Relaxed structures from a DFT study of NH3 adsorbed on bare bixbyite Y2O3(111)

They can include metastable forms and reference structures, such as a clean host or a free molecule. Learned potentials proposed many of the starting structures, and made any amorphous part.

A slab (H3NO72Y48), relaxed in r2SCAN+rVV10 with the first 40 atoms held:
124
Lattice="14.9658 0 0 -7.4829 12.9608 0 0 0 25" pbc="T T F"
O -0.028 6.558 5
O -1.793 9.699 5
O 1.81 9.658 5.001
O 3.585 6.307 5.317
O -3.818 6.697 5.316
O 0.222 12.912 5.317
O 9.199 3.11 5.449
O 7.665 6.412 5.45
O 10.955 0.029 5.457
O 5.573 3.434 5.451
O 2.027 3.454 5.459
O 9.457 9.473 5.458
Y 7.277 2.026 5.811
Y 9.565 5.29 5.811
Y 5.596 5.64 5.811
Y -0.003 8.639 5.75
Y -1.866 5.791 5.893
Y 3.393 8.45 5.894
Y -1.538 11.675 5.894
Y 11.103 2.109 6.04
Y 3.754 2.286 6.041
Y 1.62 5.535 6.039
Y 7.582 8.562 6.041
Y -3.504 8.785 6.039
Y 1.873 11.597 6.039
Y 0.318 2.337 6.259
Y -5.621 11.512 6.259
Y 5.294 12.068 6.259
O 1.976 0.774 6.368
O 13.301 1.325 6.368
O 7.161 10.857 6.368
O 5.379 0.816 6.641
O 11.563 4.25 6.64
O 5.496 7.889 6.642
O -0.355 4.382 6.806
O 3.86 10.463 6.805
O -3.515 11.072 6.805
O -1.696 7.598 7.076
O 1.743 7.694 7.076
O -0.058 10.624 7.076
O 7.555 2.28 7.977
O 5.683 5.276 7.977
O 9.209 5.404 7.979
O 10.993 1.898 8.212
O 3.625 2.483 8.214
O 7.819 8.573 8.214
O 0.287 2.111 8.439
O 2.006 5.128 8.357
O -4.048 8.654 8.36
O -5.804 11.653 8.441
O 2.033 12.133 8.358
O 5.503 12.156 8.438
Y 5.576 1.338 8.808
Y 13.132 1.412 8.828
Y 11.011 4.162 8.807
Y 5.85 7.456 8.81
Y 7.171 10.669 8.833
Y 2.131 0.881 8.854
Y -0.001 4.316 9.018
Y 7.482 4.319 9.014
Y -3.747 10.801 9.018
Y 3.739 10.798 9.017
Y 9.108 1.18 9.225
Y 3.951 4.476 9.216
Y 1.826 7.224 9.201
Y 9.383 7.3 9.228
Y -2.141 7.762 9.201
Y 0.306 10.928 9.201
O -0.296 6.525 9.598
O 1.972 9.44 9.597
O -1.687 9.948 9.597
O -2.014 3.51 9.673
O 5.444 9.464 9.678
O -3.441 12.945 9.68
O 7.14 0.062 9.821
O 11.335 6.152 9.824
O 3.964 6.741 9.823
O 5.76 3.236 10.05
O 9.281 3.364 10.056
O 7.407 6.355 10.058
O 13.211 0.942 10.952
O 1.691 1.048 10.98
O 7.537 10.97 10.959
O 0.342 4.253 11.233
O -3.978 10.527 11.23
O 3.617 11.131 11.231
O 9.462 0.746 11.393
O 3.409 4.382 11.374
O 9.582 7.82 11.399
O 1.656 7.31 11.671
O -1.983 7.862 11.672
O 0.315 10.739 11.67
Y -0.323 6.297 11.778
Y 2.183 9.528 11.775
Y -1.871 10.087 11.776
Y 7.375 0.074 11.993
Y -1.634 3.1 11.985
Y 11.206 6.35 11.996
Y 3.851 6.52 11.997
Y 5.604 9.998 11.996
Y -3.991 12.823 11.994
Y 11.567 0.185 12.138
Y 9.015 9.925 12.145
Y 1.879 2.903 12.185
Y 9.363 2.996 12.222
Y 5.401 3.348 12.215
Y 7.682 6.61 12.225
Y 0.001 0.004 12.271
O 7.298 2.224 12.591
O -2.032 5.181 12.592
O 9.386 5.203 12.59
O 5.759 5.527 12.594
O 4.004 8.603 12.58
O -1.982 12.123 12.581
O 3.834 1.937 12.72
O 11.372 2.328 12.72
O 7.256 8.685 12.724
O -5.698 11.9 13.044
O 5.667 11.938 13.031
O -0.02 2.065 13.057
H 0.889 3.044 14.615
N 1.74 3.621 14.642
H 2.454 3.092 15.131
H 1.546 4.448 15.193

A slab (H3NO72Y48), relaxed in r2SCAN+rVV10 with the first 40 atoms held:
124
Lattice="14.9658 0 0 -7.4829 12.9608 0 0 0 25" pbc="T T F"
O -0.028 6.558 5
O -1.793 9.699 5
O 1.81 9.658 5.001
O 3.585 6.307 5.317
O -3.818 6.697 5.316
O 0.222 12.912 5.317
O 9.199 3.11 5.449
O 7.665 6.412 5.45
O 10.955 0.029 5.457
O 5.573 3.434 5.451
O 2.027 3.454 5.459
O 9.457 9.473 5.458
Y 7.277 2.026 5.811
Y 9.565 5.29 5.811
Y 5.596 5.64 5.811
Y -0.003 8.639 5.75
Y -1.866 5.791 5.893
Y 3.393 8.45 5.894
Y -1.538 11.675 5.894
Y 11.103 2.109 6.04
Y 3.754 2.286 6.041
Y 1.62 5.535 6.039
Y 7.582 8.562 6.041
Y -3.504 8.785 6.039
Y 1.873 11.597 6.039
Y 0.318 2.337 6.259
Y -5.621 11.512 6.259
Y 5.294 12.068 6.259
O 1.976 0.774 6.368
O 13.301 1.325 6.368
O 7.161 10.857 6.368
O 5.379 0.816 6.641
O 11.563 4.25 6.64
O 5.496 7.889 6.642
O -0.355 4.382 6.806
O 3.86 10.463 6.805
O -3.515 11.072 6.805
O -1.696 7.598 7.076
O 1.743 7.694 7.076
O -0.058 10.624 7.076
O 7.549 2.284 7.977
O 5.675 5.274 7.979
O 9.207 5.404 7.977
O 10.996 1.898 8.214
O 3.625 2.485 8.214
O 7.819 8.572 8.213
O 0.287 2.108 8.441
O 2.006 5.128 8.36
O -4.048 8.655 8.358
O -5.802 11.649 8.438
O 2.032 12.134 8.356
O 5.505 12.154 8.439
Y 2.135 0.876 8.834
Y 5.577 1.339 8.811
Y 11.013 4.161 8.807
Y 5.85 7.455 8.808
Y 7.171 10.667 8.829
Y 13.131 1.405 8.854
Y -0.005 4.316 9.018
Y 7.478 4.321 9.014
Y -3.744 10.8 9.018
Y 3.739 10.803 9.018
Y 9.108 1.184 9.216
Y 3.946 4.476 9.228
Y 1.825 7.226 9.201
Y 9.384 7.299 9.225
Y -2.141 7.762 9.201
Y 0.307 10.93 9.2
O -0.296 6.526 9.598
O 1.974 9.442 9.598
O -1.685 9.949 9.597
O -2.014 3.509 9.68
O 5.444 9.462 9.673
O -3.441 12.944 9.677
O 7.14 0.062 9.822
O 11.336 6.153 9.82
O 3.964 6.741 9.824
O 9.277 3.371 10.05
O 5.753 3.237 10.058
O 7.406 6.356 10.056
O 13.206 0.941 10.98
O 1.691 1.042 10.959
O 7.539 10.97 10.952
O 0.348 4.252 11.231
O -3.972 10.528 11.231
O 3.623 11.13 11.232
O 9.46 0.761 11.373
O 3.396 4.388 11.399
O 9.582 7.821 11.394
O 1.659 7.313 11.672
O -1.981 7.864 11.671
O 0.318 10.741 11.671
Y -0.323 6.297 11.777
Y 2.185 9.533 11.777
Y -1.866 10.087 11.775
Y 7.387 0.075 11.997
Y -1.633 3.093 11.995
Y 11.208 6.35 11.993
Y 3.857 6.53 11.996
Y 5.61 9.995 11.985
Y -3.984 12.815 11.996
Y 1.857 2.845 12.145
Y 9.016 9.925 12.139
Y 11.505 0.175 12.185
Y 9.36 3.004 12.215
Y 5.394 3.347 12.225
Y 7.683 6.611 12.222
Y 14.956 -0.001 12.271
O 7.294 2.224 12.593
O -2.032 5.183 12.581
O 9.385 5.208 12.591
O 5.76 5.527 12.591
O 4.005 8.611 12.593
O -1.976 12.127 12.58
O 3.81 1.941 12.724
O 11.365 2.35 12.722
O 7.257 8.684 12.721
O 0.02 2.076 13.044
O -5.696 11.9 13.032
O 5.698 11.911 13.056
H 4.385 12.189 14.607
N 3.455 12.625 14.637
H 11.023 0.537 15.148
H 2.842 12.022 15.171

A slab (H3NO72Y48), relaxed in r2SCAN+rVV10 with the first 40 atoms held:
124
Lattice="14.9658 0 0 -7.4829 12.9608 0 0 0 25" pbc="T T F"
O -0.028 6.558 5
O -1.793 9.699 5
O 1.81 9.658 5.001
O 3.585 6.307 5.317
O -3.818 6.697 5.316
O 0.222 12.912 5.317
O 9.199 3.11 5.449
O 7.665 6.412 5.45
O 10.955 0.029 5.457
O 5.573 3.434 5.451
O 2.027 3.454 5.459
O 9.457 9.473 5.458
Y 7.277 2.026 5.811
Y 9.565 5.29 5.811
Y 5.596 5.64 5.811
Y -0.003 8.639 5.75
Y -1.866 5.791 5.893
Y 3.393 8.45 5.894
Y -1.538 11.675 5.894
Y 11.103 2.109 6.04
Y 3.754 2.286 6.041
Y 1.62 5.535 6.039
Y 7.582 8.562 6.041
Y -3.504 8.785 6.039
Y 1.873 11.597 6.039
Y 0.318 2.337 6.259
Y -5.621 11.512 6.259
Y 5.294 12.068 6.259
O 1.976 0.774 6.368
O 13.301 1.325 6.368
O 7.161 10.857 6.368
O 5.379 0.816 6.641
O 11.563 4.25 6.64
O 5.496 7.889 6.642
O -0.355 4.382 6.806
O 3.86 10.463 6.805
O -3.515 11.072 6.805
O -1.696 7.598 7.076
O 1.743 7.694 7.076
O -0.058 10.624 7.076
O 7.555 2.278 7.978
O 5.677 5.272 7.977
O 9.207 5.396 7.977
O 10.995 1.897 8.214
O 3.627 2.486 8.213
O 7.817 8.574 8.214
O 0.289 2.112 8.438
O 2.005 5.129 8.359
O -4.048 8.654 8.356
O -5.802 11.652 8.438
O 2.032 12.134 8.359
O 5.507 12.156 8.441
Y 2.136 0.877 8.829
Y 5.578 1.339 8.808
Y 13.133 1.411 8.833
Y 11.012 4.16 8.81
Y 5.85 7.457 8.808
Y 7.177 10.67 8.854
Y -0.004 4.319 9.018
Y 7.478 4.316 9.013
Y -3.749 10.798 9.019
Y 3.741 10.8 9.018
Y 9.11 1.18 9.227
Y 3.947 4.478 9.225
Y 1.825 7.226 9.201
Y 9.38 7.296 9.216
Y -2.143 7.762 9.2
Y 0.306 10.929 9.201
O -0.297 6.528 9.597
O 1.973 9.442 9.597
O -1.688 9.949 9.598
O -2.013 3.509 9.677
O 5.444 9.463 9.679
O -3.439 12.944 9.673
O 7.14 0.063 9.824
O 11.335 6.152 9.822
O 3.963 6.741 9.821
O 7.402 6.349 10.05
O 5.752 3.235 10.056
O 9.28 3.364 10.058
O 13.211 0.944 10.959
O 1.69 1.043 10.952
O 7.541 10.967 10.98
O 0.345 4.257 11.231
O -3.974 10.533 11.232
O 3.619 11.136 11.23
O 9.461 0.747 11.398
O 3.395 4.388 11.394
O 9.57 7.812 11.373
O 1.657 7.313 11.67
O -1.984 7.866 11.671
O 0.313 10.742 11.672
Y -0.326 6.301 11.775
Y 2.185 9.533 11.776
Y -1.872 10.087 11.777
Y 7.376 0.075 11.996
Y -1.629 3.103 11.996
Y 11.201 6.36 11.997
Y 3.856 6.531 11.993
Y 5.613 10 11.994
Y -3.985 12.821 11.986
Y 11.567 0.186 12.144
Y 1.856 2.846 12.139
Y 9.364 2.998 12.225
Y 5.393 3.349 12.222
Y 7.678 6.604 12.215
Y 9.054 9.877 12.184
Y 7.482 12.952 12.271
O 7.293 2.225 12.591
O -2.038 5.186 12.58
O 9.387 5.204 12.593
O 5.756 5.524 12.591
O 4.003 8.61 12.581
O -1.984 12.124 12.592
O 3.81 1.943 12.721
O 11.373 2.329 12.724
O 7.239 8.667 12.72
O 0.019 2.078 13.032
O 5.668 11.94 13.044
O -5.688 11.939 13.056
N -5.235 9.625 14.643
H -5.306 10.65 14.627
H 8.909 9.268 15.12
H -4.428 9.371 15.198

A slab (H3NO72Y48), relaxed in r2SCAN+rVV10 with the first 40 atoms held:
124
Lattice="14.9658 0 0 -7.4829 12.9608 0 0 0 25" pbc="T T F"
O -0.028 6.558 5
O -1.793 9.699 5
O 1.81 9.658 5.001
O 3.585 6.307 5.317
O -3.818 6.697 5.316
O 0.222 12.912 5.317
O 9.199 3.11 5.449
O 7.665 6.412 5.45
O 10.955 0.029 5.457
O 5.573 3.434 5.451
O 2.027 3.454 5.459
O 9.457 9.473 5.458
Y 7.277 2.026 5.811
Y 9.565 5.29 5.811
Y 5.596 5.64 5.811
Y -0.003 8.639 5.75
Y -1.866 5.791 5.893
Y 3.393 8.45 5.894
Y -1.538 11.675 5.894
Y 11.103 2.109 6.04
Y 3.754 2.286 6.041
Y 1.62 5.535 6.039
Y 7.582 8.562 6.041
Y -3.504 8.785 6.039
Y 1.873 11.597 6.039
Y 0.318 2.337 6.259
Y -5.621 11.512 6.259
Y 5.294 12.068 6.259
O 1.976 0.774 6.368
O 13.301 1.325 6.368
O 7.161 10.857 6.368
O 5.379 0.816 6.641
O 11.563 4.25 6.64
O 5.496 7.889 6.642
O -0.355 4.382 6.806
O 3.86 10.463 6.805
O -3.515 11.072 6.805
O -1.696 7.598 7.076
O 1.743 7.694 7.076
O -0.058 10.624 7.076
O 7.552 2.282 7.978
O 5.681 5.274 7.977
O 9.206 5.402 7.977
O 10.993 1.896 8.211
O 3.624 2.483 8.215
O 7.82 8.578 8.214
O 0.289 2.109 8.437
O 2.005 5.128 8.357
O -4.039 8.653 8.361
O -5.8 11.646 8.44
O 2.033 12.135 8.358
O 5.504 12.156 8.438
Y 2.133 0.873 8.834
Y 5.575 1.34 8.809
Y 13.136 1.41 8.825
Y 11.007 4.161 8.805
Y 5.851 7.458 8.809
Y 7.171 10.672 8.838
Y -0.012 4.334 9.014
Y 7.479 4.321 9.015
Y -3.738 10.793 9.02
Y 3.738 10.797 9.015
Y 9.107 1.18 9.224
Y 3.947 4.482 9.218
Y 1.816 7.225 9.21
Y 9.387 7.303 9.22
Y -2.12 7.747 9.211
Y 0.306 10.929 9.201
O -0.289 6.52 9.62
O 1.973 9.448 9.591
O -1.681 9.937 9.607
O -2.022 3.501 9.665
O 5.448 9.465 9.682
O -3.442 12.944 9.681
O 7.138 0.063 9.821
O 11.336 6.154 9.816
O 3.969 6.74 9.817
O 5.753 3.239 10.054
O 9.28 3.364 10.056
O 7.407 6.356 10.054
O 13.224 0.943 10.961
O 1.679 1.035 10.964
O 7.531 10.99 10.967
O 0.333 4.226 11.206
O -3.971 10.526 11.235
O 3.623 11.134 11.229
O 9.46 0.747 11.393
O 3.396 4.392 11.387
O 9.576 7.829 11.387
O 1.676 7.325 11.634
O -1.963 7.85 11.715
O 0.317 10.744 11.673
Y 2.182 9.529 11.772
Y -1.862 10.075 11.785
Y -0.284 6.258 11.861
Y 7.375 0.075 11.993
Y -1.642 3.09 11.954
Y 11.206 6.359 11.985
Y 3.852 6.535 11.988
Y 5.603 10.006 11.999
Y -3.982 12.812 11.996
Y 11.563 0.184 12.136
Y 1.865 2.856 12.114
Y 9.013 9.929 12.138
Y 9.363 3.001 12.222
Y 5.396 3.353 12.219
Y 7.681 6.614 12.219
Y -0.001 0.01 12.302
O 7.294 2.228 12.587
O -2.074 5.149 12.567
O 9.383 5.209 12.588
O 5.759 5.53 12.588
O 4.006 8.614 12.586
O -1.98 12.12 12.585
O 3.811 1.944 12.712
O 11.372 2.322 12.717
O 7.256 8.692 12.721
O -5.697 11.904 13.042
O 5.667 11.95 13.043
O 0.027 2.124 13.07
H 0.23 4.225 14.172
N 0.233 5.245 14.275
H -0.721 5.439 14.572
H 0.844 5.466 15.054
